Relaxed point defects in AgZnInSe3 (Cm)

Each is one defect in a periodic cell, named by the atoms that it adds and removes. Nearby atoms may have rearranged, and its site needn't be the most stable one. Unless it was free, the lattice is the bulk crystal's, which may come from another functional.

One Se vacancy (Ag8In8Se23Zn8, charge +2), loosely relaxed in r2SCAN+rVV10:
47
Lattice="2.5666 8.2635 -5.4067 2.5666 -8.2635 -5.4067 -11.2947 0 -5.3571" pbc="T T T"
Zn -2.942 -0.009 -14.317
In -5.523 -2.063 -12.619
In -5.516 2.054 -12.618
In 2.11 0.003 -11.781
Se -6.097 -4.141 -11.136
Se 0.803 -2.092 -11.067
Se -6.082 -0.004 -11.111
Se 0.809 2.097 -11.053
Se -6.092 4.13 -11.135
Ag -8.682 -4.157 -10.717
Ag -1.852 -2.172 -10.731
Ag -1.85 2.174 -10.731
Ag -8.674 4.151 -10.712
Se 4.387 -2.041 -9.414
Se -2.501 0 -9.425
Se 4.397 2.032 -9.414
Se -2.543 -4.267 -9.326
Se -2.545 4.268 -9.326
Zn -4.93 -4.137 -8.983
Zn -4.847 -0.01 -8.974
Zn -4.929 4.117 -8.979
Zn 2.031 -2.129 -8.891
Zn 2.046 2.129 -8.879
Se -5.551 -2.06 -7.807
Se 1.419 -0.001 -7.798
Se -5.548 2.04 -7.803
Se -5.51 -6.196 -7.723
Se 1.458 -4.169 -7.7
Se 1.463 4.172 -7.696
Se -5.516 6.178 -7.723
In -1.112 0.001 -7.291
In -1.074 -4.165 -7.24
In -8.08 -2.098 -7.249
In -8.078 2.088 -7.249
In -1.07 4.167 -7.244
Se -1.649 -2.073 -5.757
Se -8.756 -0.005 -5.786
Se -1.646 2.077 -5.759
Ag -4.165 -2.505 -5.736
Ag -4.163 2.501 -5.733
Ag 2.611 -0.004 -5.51
Se 1.887 -2.042 -4.051
Se 1.888 2.036 -4.05
Zn -0.446 -2.168 -3.599
Zn -0.444 2.172 -3.6
Se -1.121 0.002 -2.606
Ag -0.16 -0.008 -0.161

One Se vacancy (Ag8In8Se23Zn8, charge -2), loosely relaxed in r2SCAN+rVV10:
47
Lattice="2.5666 8.2635 -5.4067 2.5666 -8.2635 -5.4067 -11.2947 0 -5.3571" pbc="T T T"
In -5.386 -2.064 -12.618
In -5.377 2.053 -12.624
Se 0.901 -1.935 -11.218
Se 0.9 1.953 -11.204
Se -5.995 -4.144 -11.097
Se -6.034 -0.001 -11.078
Se -5.994 4.129 -11.098
Ag -8.618 -4.24 -10.901
Ag -1.728 -2.183 -10.858
Ag -1.735 2.174 -10.862
Ag -8.619 4.232 -10.899
Ag -8.685 -0.003 -10.748
Ag 5.046 -0.005 -10.702
Se -2.459 -4.32 -9.413
Se -2.476 -0.005 -9.437
Se -2.461 4.308 -9.411
Se 4.391 -2.111 -9.333
Se 4.392 2.103 -9.333
Zn 1.98 -2.064 -9.003
Zn 1.982 2.075 -8.995
Zn -4.823 -4.141 -8.851
Zn -4.832 -0.012 -8.879
Zn -4.824 4.122 -8.847
Se -5.432 -6.312 -7.847
Se 1.372 -4.146 -7.809
Se 1.376 4.159 -7.808
Se -5.439 6.29 -7.843
Se 1.38 0.002 -7.74
Se -5.418 -2.066 -7.596
Se -5.417 2.042 -7.594
In -8.017 -2.066 -7.27
In -8.02 2.053 -7.27
In -1.173 -4.162 -7.166
In -1.178 0.005 -7.221
In -1.168 4.17 -7.166
Se -8.807 -0.008 -5.85
Se -1.891 -2.05 -5.722
Se -1.89 2.059 -5.723
Ag -4.88 -1.375 -4.729
Ag -4.894 1.353 -4.722
Se 1.9 -2.167 -4.077
Zn -7.033 -0.035 -4.059
Se 1.897 2.16 -4.078
Zn -0.489 -2.008 -3.622
Zn -0.495 2.022 -3.625
In -3.683 0.026 -2.472
Se -0.957 0.007 -2.337

One Se vacancy (Ag8In8Se23Zn8, charge +1, atomic moments summing to 0.7 μB), relaxed in r2SCAN+rVV10:
47
Lattice="2.5666 8.2635 -5.4067 2.5666 -8.2635 -5.4067 -11.2947 0 -5.3571" pbc="T T T"
Zn -2.941 -0.006 -14.313
In -5.561 -2.076 -12.604
In -5.554 2.07 -12.595
In 2.3 -0.011 -11.384
Se -6.1 -4.168 -11.127
Se 0.708 -2.154 -11.08
Se -6.111 -0.004 -11.1
Se 0.719 2.14 -11.076
Se -6.096 4.163 -11.121
Ag -8.693 -4.216 -10.744
Ag -1.902 -2.205 -10.726
Ag -1.893 2.192 -10.726
Ag -8.691 4.226 -10.738
Se 4.365 -2.008 -9.392
Se -2.507 -0.005 -9.438
Se 4.377 2.019 -9.385
Se -2.556 -4.304 -9.319
Se -2.545 4.294 -9.321
Zn -4.927 -4.153 -8.976
Zn -4.846 -0.008 -8.985
Zn -4.914 4.15 -8.973
Zn 1.965 -2.181 -8.95
Zn 1.979 2.167 -8.945
Se -5.523 -2.066 -7.803
Se 1.417 -0.007 -7.837
Se -5.515 2.056 -7.808
Se -5.55 -6.201 -7.721
Se 1.451 -4.212 -7.721
Se 1.459 4.202 -7.721
Se -5.554 6.192 -7.72
In -8.059 -2.114 -7.293
In -1.103 -0.004 -7.308
In -8.051 2.108 -7.294
In -1.081 -4.201 -7.225
In -1.073 4.192 -7.227
Se -1.609 -2.07 -5.782
Se -8.645 -0.002 -5.816
Se -1.608 2.064 -5.785
Ag -4.114 -2.52 -5.737
Ag -4.112 2.522 -5.738
Ag 2.557 0.001 -5.518
Se 1.898 -2.079 -4.084
Se 1.902 2.083 -4.083
Zn -0.442 -2.088 -3.587
Zn -0.44 2.085 -3.591
Se -1.177 -0.001 -2.617
Ag 0.009 0.008 -0.177

One Se vacancy (Ag8In8Se23Zn8, charge -1, atomic moments summing to 0.6 μB), relaxed in r2SCAN+rVV10:
47
Lattice="2.5666 8.2635 -5.4067 2.5666 -8.2635 -5.4067 -11.2947 0 -5.3571" pbc="T T T"
In -5.404 -2.045 -12.648
In -5.396 2.031 -12.646
Se 0.892 -1.948 -11.258
Se 0.897 1.956 -11.246
Se -5.998 -4.105 -11.093
Se -6.032 -0.006 -11.077
Se -5.992 4.091 -11.09
Ag -8.638 -4.173 -10.904
Ag -8.63 4.167 -10.894
Ag -1.729 -2.157 -10.834
Ag -8.681 -0.004 -10.766
Ag 5.067 -0.004 -10.813
Ag -1.728 2.15 -10.836
Se -2.46 -4.312 -9.432
Se 4.423 -2.101 -9.396
Se -2.484 -0.004 -9.428
Se 4.433 2.095 -9.395
Se -2.453 4.307 -9.433
Zn 2.019 -2.034 -9.036
Zn 2.032 2.04 -9.026
Zn -4.811 -4.111 -8.851
Zn -4.839 -0.01 -8.858
Zn -4.803 4.1 -8.847
Se -5.418 -6.285 -7.828
Se 1.385 -4.116 -7.834
Se 1.397 0.002 -7.755
Se 1.392 4.12 -7.827
Se -5.424 6.271 -7.825
Se -5.411 -2.051 -7.543
Se -5.409 2.036 -7.545
In -1.157 -4.14 -7.199
In -8.016 -2.087 -7.242
In -1.161 0.002 -7.225
In -8.015 2.073 -7.243
In -1.151 4.143 -7.2
Se -8.715 -0.007 -5.788
Se -1.885 -2.056 -5.734
Se -1.883 2.059 -5.735
Ag -4.884 -1.368 -4.714
Ag -4.881 1.362 -4.712
Se 1.884 -2.132 -4.036
Se 1.884 2.125 -4.036
Zn -7.101 -0.013 -3.866
Zn -0.513 -2.04 -3.628
Zn -0.513 2.04 -3.628
In -3.799 0.012 -2.405
Se -1.104 0 -2.403

One Zn vacancy (Ag8In8Se24Zn7, charge -2), relaxed in r2SCAN+rVV10:
47
Lattice="2.5666 8.2635 -5.4067 2.5666 -8.2635 -5.4067 -11.2947 0 -5.3571" pbc="T T T"
In -5.383 -2.111 -12.626
In -5.386 2.118 -12.624
Se 0.851 2.043 -11.151
Se -6.071 -4.141 -11.099
Se 0.851 -2.041 -11.148
Se -6.055 0.002 -11.142
Se -6.069 4.147 -11.095
Ag -1.831 -2.089 -10.938
Ag -1.828 2.098 -10.941
Ag -8.693 -4.187 -10.79
Ag -8.669 0.001 -10.778
Ag -8.691 4.187 -10.788
Se -2.527 -4.122 -9.402
Se 4.428 -2.018 -9.385
Se -2.506 0.005 -9.419
Se 4.425 2.021 -9.383
Se -2.523 4.129 -9.403
Zn 2.062 -2.06 -8.983
Zn -4.887 0.002 -8.952
Zn 2.058 2.064 -8.985
Zn -4.91 -4.17 -8.852
Zn -4.902 4.174 -8.848
Se -5.504 -6.281 -7.86
Se -5.5 6.285 -7.861
Se 1.405 -4.135 -7.778
Se 1.398 0.002 -7.757
Se 1.405 4.138 -7.776
Se -5.513 -2.052 -7.73
Se -5.513 2.056 -7.731
In -1.156 -4.148 -7.257
In -1.157 0.001 -7.26
In -1.156 4.151 -7.256
In -8.068 -1.984 -7.158
In -8.069 1.986 -7.158
Se -1.737 -2.066 -5.725
Se -1.736 2.069 -5.725
Se -8.456 0 -5.562
Ag -11.059 0.005 -5.405
Ag -4.374 -1.9 -5.324
Ag -4.376 1.914 -5.325
Se 1.875 -2.088 -3.994
Se 1.874 2.089 -3.993
Se -5.35 0.006 -3.88
Zn -0.492 -2.042 -3.56
Zn -0.493 2.043 -3.559
Se -1.124 0 -2.32
In -3.726 -0.001 -1.988

One Zn vacancy (Ag8In8Se24Zn7, charge -1, atomic moments summing to 0.7 μB), relaxed in r2SCAN+rVV10:
47
Lattice="2.5666 8.2635 -5.4067 2.5666 -8.2635 -5.4067 -11.2947 0 -5.3571" pbc="T T T"
In -5.39 -2.106 -12.631
In -5.39 2.102 -12.628
Se -6.075 -4.139 -11.11
Se 0.839 -2.044 -11.148
Se -6.057 -0.002 -11.143
Se 0.841 2.053 -11.148
Se -6.076 4.136 -11.109
Ag -1.852 -2.107 -10.911
Ag -1.849 2.113 -10.914
Ag -8.699 -4.182 -10.791
Ag -8.672 -0.002 -10.777
Ag -8.7 4.179 -10.788
Se -2.526 -4.169 -9.411
Se 4.437 -2.019 -9.397
Se -2.496 0.004 -9.424
Se 4.435 2.022 -9.394
Se -2.525 4.176 -9.412
Zn 2.072 -2.051 -8.984
Zn -4.885 0 -8.961
Zn 2.07 2.068 -8.984
Zn -4.923 -4.166 -8.87
Zn -4.92 4.166 -8.87
Se -5.493 -6.269 -7.846
Se 1.417 -4.127 -7.785
Se 1.414 0.007 -7.76
Se 1.415 4.139 -7.782
Se -5.491 6.269 -7.845
Se -5.501 -2.052 -7.728
Se -5.502 2.052 -7.728
In -1.133 0.003 -7.26
In -1.135 4.154 -7.25
In -1.134 -4.146 -7.25
In -8.07 -1.988 -7.159
In -8.071 1.982 -7.156
Se -1.745 -2.062 -5.733
Se -1.742 2.07 -5.734
Se -8.467 -0.003 -5.564
Ag -11.075 0.005 -5.411
Ag -4.39 -1.869 -5.309
Ag -4.386 1.883 -5.313
Se 1.88 -2.088 -3.997
Se 1.882 2.084 -3.996
Se -5.379 0.009 -3.851
Zn -0.487 -2.042 -3.564
Zn -0.486 2.05 -3.564
Se -1.125 0.004 -2.334
In -3.711 0.003 -1.949

One In vacancy (Ag8In7Se24Zn8, charge -3), relaxed in r2SCAN+rVV10:
47
Lattice="2.5666 8.2635 -5.4067 2.5666 -8.2635 -5.4067 -11.2947 0 -5.3571" pbc="T T T"
In -5.473 -2.076 -12.663
In -5.471 2.074 -12.663
Se 0.953 -1.862 -11.233
Se 0.957 1.856 -11.234
Se -6.071 -4.137 -11.102
Se -6.064 -0.001 -11.107
Se -6.074 4.135 -11.103
Ag -1.589 -2.092 -10.818
Ag -1.583 2.098 -10.823
Se -2.473 -4.135 -9.384
Se 4.372 -2.003 -9.394
Se -2.496 0.002 -9.404
Se 4.372 2.008 -9.393
Se -2.474 4.132 -9.384
Zn 1.921 -2.125 -9.06
Zn 1.921 2.117 -9.058
Zn -4.822 -4.161 -8.915
Zn -4.844 -0.002 -8.923
Zn -4.823 4.158 -8.918
Se 1.397 -4.168 -7.782
Se 1.398 -0.002 -7.774
Se 1.393 4.164 -7.784
Se -5.493 -6.226 -7.736
Se -5.503 -2.074 -7.72
Se -5.501 2.07 -7.719
Se -5.494 6.221 -7.735
In -1.156 -4.287 -7.155
In -8.061 -2.048 -7.227
In -1.141 -0.001 -7.22
In -8.059 2.046 -7.225
In -1.159 4.281 -7.154
Se -1.722 -2.101 -5.751
Se -8.686 -0.001 -5.691
Se -1.722 2.098 -5.747
Ag 2.57 -4.2 -5.441
Ag 2.579 0.002 -5.432
Ag 2.565 4.205 -5.444
Ag -4.382 -1.86 -5.314
Ag -4.387 1.852 -5.308
Se 1.834 -2.094 -4.004
Se 1.837 2.097 -4.003
Zn -7.218 -0.007 -3.634
Se -4.902 -0.007 -3.627
Zn -0.563 -1.915 -3.494
Zn -0.558 1.913 -3.494
Se -1.456 0 -2.407
Ag -0.084 0.004 -0.242

One In vacancy (Ag8In7Se24Zn8, charge -2, atomic moments summing to 0.7 μB), relaxed in r2SCAN+rVV10:
47
Lattice="2.5666 8.2635 -5.4067 2.5666 -8.2635 -5.4067 -11.2947 0 -5.3571" pbc="T T T"
In -5.488 -2.073 -12.675
In -5.487 2.062 -12.675
Se 0.929 -1.86 -11.239
Se 0.93 1.865 -11.235
Se -6.065 -4.136 -11.112
Se -6.07 -0.005 -11.114
Se -6.067 4.126 -11.112
Ag -1.601 -2.144 -10.777
Ag -1.604 2.132 -10.784
Se -2.463 -4.234 -9.388
Se 4.371 -2.008 -9.411
Se -2.487 -0.005 -9.423
Se 4.372 2.013 -9.412
Se -2.458 4.227 -9.396
Zn 1.925 -2.102 -9.062
Zn 1.927 2.11 -9.062
Zn -4.832 -4.175 -8.928
Zn -4.84 -0.011 -8.949
Zn -4.825 4.159 -8.933
Se 1.405 -4.153 -7.791
Se 1.408 0.003 -7.776
Se 1.408 4.162 -7.791
Se -5.491 -6.222 -7.718
Se -5.486 -2.079 -7.726
Se -5.484 2.062 -7.73
Se -5.492 6.198 -7.712
In -8.061 -2.059 -7.236
In -1.123 0.002 -7.238
In -8.059 2.049 -7.238
In -1.128 -4.278 -7.132
In -1.126 4.285 -7.14
Se -1.737 -2.084 -5.757
Se -1.729 2.092 -5.761
Se -8.662 -0.004 -5.695
Ag 2.576 -4.19 -5.446
Ag 2.579 0.002 -5.433
Ag 2.575 4.198 -5.445
Ag -4.418 -1.787 -5.305
Ag -4.402 1.799 -5.309
Se 1.836 -2.092 -4.01
Se 1.837 2.096 -4.011
Zn -7.287 -0.017 -3.582
Se -4.925 0.007 -3.562
Zn -0.556 -1.91 -3.492
Zn -0.554 1.921 -3.493
Se -1.439 0.006 -2.4
Ag -0.065 0.001 -0.227

One interstitial Se atom (Ag8In8Se25Zn8, charge -2), loosely relaxed in r2SCAN+rVV10:
49
Lattice="2.5666 8.2635 -5.4067 2.5666 -8.2635 -5.4067 -11.2947 0 -5.3571" pbc="T T T"
In -5.378 2.256 -12.667
In -5.417 -2.006 -12.518
Se -6.016 0.191 -11.198
Ag -1.793 2.149 -11.231
Se -6.006 -4.135 -11.051
Se 0.871 2.07 -11.126
Se 0.834 -2.037 -10.999
Se -6.677 4.13 -10.952
Ag -8.612 -4.133 -10.828
Ag -1.821 -2.025 -10.674
Ag -8.582 -0.014 -10.708
Se -2.315 0.239 -9.471
Se 4.428 2.1 -9.424
Se -2.557 -4.135 -9.308
Se 4.383 -1.958 -9.252
Se -2.529 4.128 -9.267
Zn -4.69 0.44 -9.115
Zn -5.036 4.127 -9.14
Zn -4.687 7.818 -9.118
Zn 2.082 2.095 -8.919
Zn -4.926 -4.138 -8.751
Zn 2.041 -1.976 -8.836
Se -5.434 -6.736 -8.15
Se -5.417 -1.538 -8.137
Se 1.437 -4.133 -7.767
Se 1.412 0.073 -7.654
Se -5.461 2.217 -7.654
Se 1.321 4.132 -7.738
Se -5.46 6.039 -7.657
In -7.931 -2.263 -7.263
In -1.087 -4.135 -7.231
In -1.158 0.044 -7.212
In -7.985 2 -7.112
In -1.229 4.131 -7.118
Se -6.219 -4.139 -6.714
Ag -4.345 -2.169 -5.808
Se -8.58 -0.2 -5.795
Se -1.683 -2.07 -5.722
Se -1.734 2.034 -5.593
Ag -11.144 0.007 -5.304
Ag -4.389 2.017 -5.264
Ag 2.069 4.131 -5.229
Se -4.88 -0.246 -4.061
Se 1.864 -2.106 -4.012
Se 1.816 1.957 -3.848
Zn -0.484 -2.094 -3.51
Zn -0.526 1.976 -3.431
Se -1.157 -0.072 -2.247
In -3.726 -0.043 -1.802

One interstitial Se atom (Ag8In8Se25Zn8, charge -1, atomic moments summing to 0.7 μB), loosely relaxed in r2SCAN+rVV10:
49
Lattice="2.5666 8.2635 -5.4067 2.5666 -8.2635 -5.4067 -11.2947 0 -5.3571" pbc="T T T"
Se -6.878 -1.941 -14.636
In -5.46 2.122 -12.71
In -5.396 -2.03 -12.542
Se 0.861 2.081 -11.15
Se -6.003 -4.134 -11.065
Se -5.998 0.12 -11.145
Ag -1.807 2.241 -11.122
Se 0.861 -2.049 -11.033
Se -6.701 4.128 -10.884
Ag -8.608 -4.131 -10.83
Ag -8.582 -0.023 -10.756
Ag -1.783 -2.058 -10.676
Se -2.275 0.206 -9.471
Se 4.399 2.093 -9.463
Se -2.587 -4.134 -9.312
Se -2.543 4.128 -9.274
Se -9.444 1.941 -9.23
Zn -4.624 0.321 -9.081
Zn 2.047 2.084 -8.955
Zn -5.052 4.124 -9.046
Zn 2.06 -2.003 -8.869
Zn -4.979 -4.135 -8.746
Se -5.4 -6.609 -8.063
Se -5.396 -1.663 -8.056
Se 1.452 -4.133 -7.773
Se 1.36 4.131 -7.752
Se 1.436 0.055 -7.691
Se -5.429 2.141 -7.657
Se -5.428 6.114 -7.663
In -1.081 -4.135 -7.264
In -8.02 -2.136 -7.3
In -1.12 0.032 -7.208
In -1.182 4.132 -7.154
In -7.964 2.023 -7.134
Se -6.561 -4.142 -6.637
Ag -4.362 -2.256 -5.71
Se -1.698 -2.081 -5.747
Se -8.562 -0.129 -5.739
Se -1.706 2.048 -5.628
Ag -11.146 0.017 -5.354
Ag -4.349 2.049 -5.264
Ag 2.016 4.132 -5.219
Se -4.836 -0.216 -4.064
Se 1.834 -2.097 -4.049
Zn -7.185 -0.326 -3.677
Zn -0.52 -2.085 -3.548
Zn -0.505 2.003 -3.465
Se -1.132 -0.055 -2.286
In -3.688 -0.031 -1.797

One interstitial In atom (Ag8In9Se24Zn8, charge +3), loosely relaxed in r2SCAN+rVV10:
49
Lattice="2.5666 8.2635 -5.4067 2.5666 -8.2635 -5.4067 -11.2947 0 -5.3571" pbc="T T T"
Se -6.854 -1.986 -14.685
Se -6.883 2.011 -14.636
In -5.299 -2.026 -12.576
In -5.441 2.205 -12.552
Se 0.741 -2.005 -11.19
Se -6.057 -4.044 -11.021
Se -6.085 0.088 -10.996
Se 0.879 2.071 -11.027
Se -6.061 4.24 -11.043
Ag -8.662 -8.203 -10.762
Ag -1.717 2.127 -10.792
Ag -8.649 4.279 -10.781
Ag -8.732 -4.29 -10.658
Ag -1.856 -2.025 -10.686
In -8.743 0.192 -10.571
Se -2.491 4.172 -9.386
Se -2.512 -4.114 -9.324
Se -9.378 -2.01 -9.31
Se -2.482 0.095 -9.334
Zn 1.993 -2.228 -9.211
Se -9.409 2.251 -9.247
Zn -4.817 -8.151 -8.886
Zn 2.066 2.193 -8.881
Zn -4.822 4.215 -8.891
Zn -4.846 -4.075 -8.821
Zn -4.81 0.086 -8.775
Se -5.498 -6.137 -7.671
Se 1.359 -4.159 -7.738
Se -5.439 -1.993 -7.669
Se -5.465 2.171 -7.687
Se 1.438 4.224 -7.701
Se -5.392 6.297 -7.694
Se 1.426 0.052 -7.632
In -1.127 4.179 -7.254
In -1.207 -4.123 -7.151
In -7.926 -1.97 -7.086
In -1.2 0.042 -7.143
In -7.941 2.129 -7.047
Ag 3.118 -2.162 -6.866
Se -1.717 -2.034 -5.663
Se -1.676 2.144 -5.679
Se -8.636 0.068 -5.628
Ag -4.269 2.142 -5.376
Ag -4.323 -1.987 -5.31
Se -5.045 0.103 -3.955
Zn -0.546 -2.004 -3.528
Zn -0.555 2.035 -3.515
Se -1.113 0.018 -2.296
In -3.674 0.083 -1.822

One interstitial In atom (Ag8In9Se24Zn8, charge +1), relaxed in r2SCAN+rVV10:
49
Lattice="2.5666 8.2635 -5.4067 2.5666 -8.2635 -5.4067 -11.2947 0 -5.3571" pbc="T T T"
In -5.378 2.071 -12.657
In -5.422 -2.096 -12.609
Se -6.036 -4.129 -11.094
Se 0.844 -2.057 -11.138
Se -6.015 -0.057 -11.095
Se -6.016 4.2 -11.092
Ag -8.625 -4.202 -10.911
Ag -1.761 -2.041 -10.803
Ag -1.763 2.069 -10.839
Ag -8.789 -0.28 -10.595
Se 4.463 2.068 -9.471
Se -2.491 -4.133 -9.424
Se -2.501 0.027 -9.406
Se -2.503 4.108 -9.403
Se 4.394 -1.83 -9.317
Zn 2.035 2.045 -9.135
Zn 2.031 -2.105 -8.983
Zn -4.829 -4.106 -8.939
Zn -4.839 -0.014 -8.93
Zn -4.842 4.156 -8.926
Se -5.445 -6.195 -7.777
Se 1.399 -4.129 -7.793
Se 1.339 -0.06 -7.796
Se -5.487 2.069 -7.779
Se 1.336 4.18 -7.819
Se -5.471 -2.063 -7.748
Se -5.47 6.203 -7.738
In -1.135 -4.103 -7.28
In -7.987 -2.029 -7.203
In -1.192 -0.015 -7.24
In -7.981 2.069 -7.155
In -1.192 4.139 -7.239
In 3.037 2.072 -6.484
Se -1.736 -6.203 -5.809
Se -1.732 -2.079 -5.731
Se -8.607 0.004 -5.69
Se -1.72 2.064 -5.733
Ag -11.195 0.072 -5.503
Ag -4.342 -2.09 -5.403
Ag -4.333 2.069 -5.447
Ag 2.497 4.451 -5.292
Se -5.062 0.004 -4.023
Se 1.829 -2.299 -3.914
Se 1.798 2.081 -3.877
Zn -0.534 -2.03 -3.582
Zn -7.399 -0.022 -3.533
Zn -0.602 2.062 -3.548
Se -1.169 -0.008 -2.387
In -3.705 -0.034 -1.882

One interstitial In atom (Ag8In9Se24Zn8, charge +2, atomic moments summing to 0.7 μB), loosely relaxed in r2SCAN+rVV10:
49
Lattice="2.5666 8.2635 -5.4067 2.5666 -8.2635 -5.4067 -11.2947 0 -5.3571" pbc="T T T"
Se -6.856 -2.025 -14.683
Se -6.877 2.014 -14.651
In -5.282 -1.986 -12.579
In -5.399 2.216 -12.581
Se 0.775 -2.013 -11.211
Se 0.875 2.124 -11.08
Se -6.053 -4.032 -11.04
Se -5.902 0.128 -11.041
Se -6.063 4.191 -11.003
Ag -1.721 2.087 -10.794
Ag -8.661 4.214 -10.757
Ag -8.673 -8.24 -10.74
Ag -1.814 -1.958 -10.73
Ag -8.741 -4.217 -10.602
In -8.727 0.052 -10.612
Se -2.483 4.153 -9.393
Se -2.487 -4.046 -9.347
Se -2.504 0.091 -9.313
Se -9.424 2.182 -9.252
Zn 1.957 -2.082 -9.163
Se -9.464 -2.108 -9.126
Zn -4.803 -8.152 -8.882
Zn -4.825 -4.043 -8.86
Zn 2.056 2.204 -8.927
Zn -4.809 4.165 -8.877
Zn -4.828 0.089 -8.785
Se 1.32 0.076 -7.848
Se -5.452 -6.105 -7.703
Se 1.395 -4.115 -7.745
Se -5.477 -1.991 -7.674
Se -5.483 2.151 -7.652
Se 1.406 4.187 -7.676
Se -5.376 6.273 -7.724
In -1.119 -8.167 -7.227
In -1.163 -4.075 -7.183
In -1.203 0.048 -7.15
In -1.147 4.146 -7.244
In -7.981 2.13 -7.07
In -7.959 -1.996 -7.016
Ag 3.156 -2.122 -6.84
Se -1.702 2.129 -5.659
Se -1.696 -2.023 -5.644
Se -8.64 0.082 -5.601
Ag -4.309 -2.013 -5.339
Ag -4.3 2.154 -5.336
Se -5.036 0.074 -3.965
Zn -0.588 -2.025 -3.456
Zn -0.548 2.055 -3.503
Se -1.133 0.04 -2.277

Se in place of one Ag atom (Ag7In8Se25Zn8, charge +1), loosely relaxed in r2SCAN+rVV10:
48
Lattice="2.5666 8.2635 -5.4067 2.5666 -8.2635 -5.4067 -11.2947 0 -5.3571" pbc="T T T"
In -5.332 -2.062 -12.493
In -5.326 2.068 -12.489
Se 0.869 -2.05 -11.152
Se 0.87 2.041 -11.156
Se -6.05 -4.166 -11.127
Se -6.098 0.002 -11.089
Se -6.042 4.173 -11.125
Ag -1.747 -2.068 -10.85
Ag -1.745 2.058 -10.862
Ag -8.668 -4.26 -10.816
Ag -8.659 4.246 -10.831
Ag -8.746 0.005 -10.713
Se 4.382 0.001 -10.346
Se -2.484 -4.144 -9.441
Se -2.482 -0.001 -9.426
Se -2.481 4.13 -9.438
Se 4.318 -2.144 -9.215
Se 4.313 2.141 -9.202
Zn -4.834 -4.129 -8.959
Zn -4.828 4.136 -8.953
Zn 1.863 -2.092 -8.908
Zn -4.826 0.003 -8.943
Zn 1.856 2.079 -8.909
Se -5.442 -6.227 -7.812
Se 1.392 -4.189 -7.761
Se -5.454 -2.071 -7.776
Se -5.455 2.075 -7.776
Se 1.391 4.182 -7.766
Se -5.444 6.228 -7.803
Se 1.387 -0.005 -7.72
In -1.163 -4.154 -7.271
In -7.983 -2.026 -7.259
In -7.982 2.03 -7.254
In -1.161 4.146 -7.266
In -1.168 -0.004 -7.247
Se -1.709 -2.089 -5.753
Se -8.675 0.001 -5.796
Se -1.708 2.081 -5.751
Ag -4.319 -2.046 -5.434
Ag -4.319 2.028 -5.435
Se 1.919 -2.172 -4.058
Se 1.919 2.176 -4.053
Se -5.019 -0.007 -3.978
Zn -7.401 -0.005 -3.7
Zn -0.453 -2.089 -3.636
Zn -0.452 2.084 -3.635
Se -1.058 -0.005 -2.486
In -3.592 -0.006 -1.861

Se in place of one Zn atom (Ag8In8Se25Zn7, charge +1, atomic moments summing to 0.7 μB), loosely relaxed in r2SCAN+rVV10:
48
Lattice="2.5666 8.2635 -5.4067 2.5666 -8.2635 -5.4067 -11.2947 0 -5.3571" pbc="T T T"
Se -1.984 0.007 -13.657
In -5.574 -2.092 -12.667
In -5.581 2.088 -12.665
Se -6.074 -0.002 -11.163
Se -6.118 -4.155 -11.146
Se 0.848 -2.069 -11.14
Se 0.849 2.062 -11.14
Se -6.118 4.152 -11.144
Ag -8.683 -0.002 -10.802
Ag -1.744 2.125 -10.756
Ag -1.743 -2.122 -10.748
Se 4.386 -2.036 -9.464
Se 4.383 2.037 -9.465
Se -2.512 -4.195 -9.372
Se -2.508 0.003 -9.429
Se -2.516 4.19 -9.369
Zn -4.88 -3.992 -9.039
Zn 2.037 -2.052 -8.959
Zn -4.874 0.001 -8.999
Zn 2.035 2.049 -8.958
Zn -4.885 3.993 -9.032
Se 1.407 -4.126 -7.793
Se -5.552 -2.009 -7.789
Se 1.405 -0.002 -7.764
Se -5.553 2.007 -7.786
Se 1.408 4.123 -7.792
Se -5.569 -5.897 -7.624
Se -5.564 5.902 -7.619
In -1.134 -0.003 -7.276
In -1.118 -4.128 -7.233
In -8.099 -2.017 -7.242
In -8.101 2.012 -7.241
In -1.118 4.121 -7.233
Se -1.738 -2.054 -5.739
Se -8.561 -0.003 -5.655
Se -1.738 2.049 -5.739
Ag 2.565 -4.152 -5.457
Ag -4.348 -2.11 -5.508
Ag -4.348 2.095 -5.504
Ag 2.565 4.15 -5.453
Ag -11.139 0.001 -5.418
Se 1.845 -2.077 -4.044
Se -4.988 -0.006 -3.964
Se 1.843 2.072 -4.044
Zn -0.507 -2.088 -3.582
Zn -0.509 2.084 -3.582
Se -1.073 -0.002 -2.38
In -3.562 -0.004 -1.75

Se in place of one In atom (Ag8In7Se25Zn8, charge +1), relaxed in r2SCAN+rVV10:
48
Lattice="2.5666 8.2635 -5.4067 2.5666 -8.2635 -5.4067 -11.2947 0 -5.3571" pbc="T T T"
Zn -2.318 0.004 -14.282
In -5.488 -2.049 -12.643
In -5.489 2.044 -12.639
Se -6.072 -4.108 -11.115
Se 0.796 -2.147 -11.074
Se -6.079 -0.004 -11.109
Se 0.802 2.135 -11.074
Se -6.07 4.104 -11.113
Ag -8.676 -4.112 -10.764
Ag -1.789 -2.094 -10.804
Ag -8.69 -0.005 -10.806
Ag -1.78 2.09 -10.797
Ag -8.673 4.111 -10.773
Se -2.529 -4.157 -9.372
Se 4.437 -2.063 -9.44
Se -2.521 -0.003 -9.395
Se 4.441 2.053 -9.44
Se -2.526 4.154 -9.373
Zn 2.084 -2.06 -8.962
Zn 2.089 2.05 -8.961
Zn -4.898 -4.114 -8.935
Zn -4.879 -0.004 -8.94
Zn -4.894 4.108 -8.934
Se 1.436 -0.005 -7.773
Se -5.501 -6.184 -7.737
Se 1.418 -4.103 -7.742
Se -5.521 -2.051 -7.723
Se -5.522 2.045 -7.725
Se 1.417 4.096 -7.747
Se -5.501 6.184 -7.745
In -1.103 -0.004 -7.276
In -1.127 -4.134 -7.239
In -8.065 -2.076 -7.2
In -8.069 2.073 -7.205
In -1.126 4.125 -7.238
Se -1.713 -2.055 -5.744
Se -8.625 0 -5.664
Se -1.711 2.047 -5.745
Ag -4.322 -2.089 -5.414
Ag -4.319 2.093 -5.418
Se 1.837 -2.042 -3.985
Se 1.839 2.039 -3.994
Se -4.945 0.002 -3.906
Zn -0.519 -2.162 -3.59
Zn -0.516 2.16 -3.592
Se -1.164 0.001 -2.471
Se -3.636 -0.005 -1.888
Ag -0.007 -0.009 -0.122
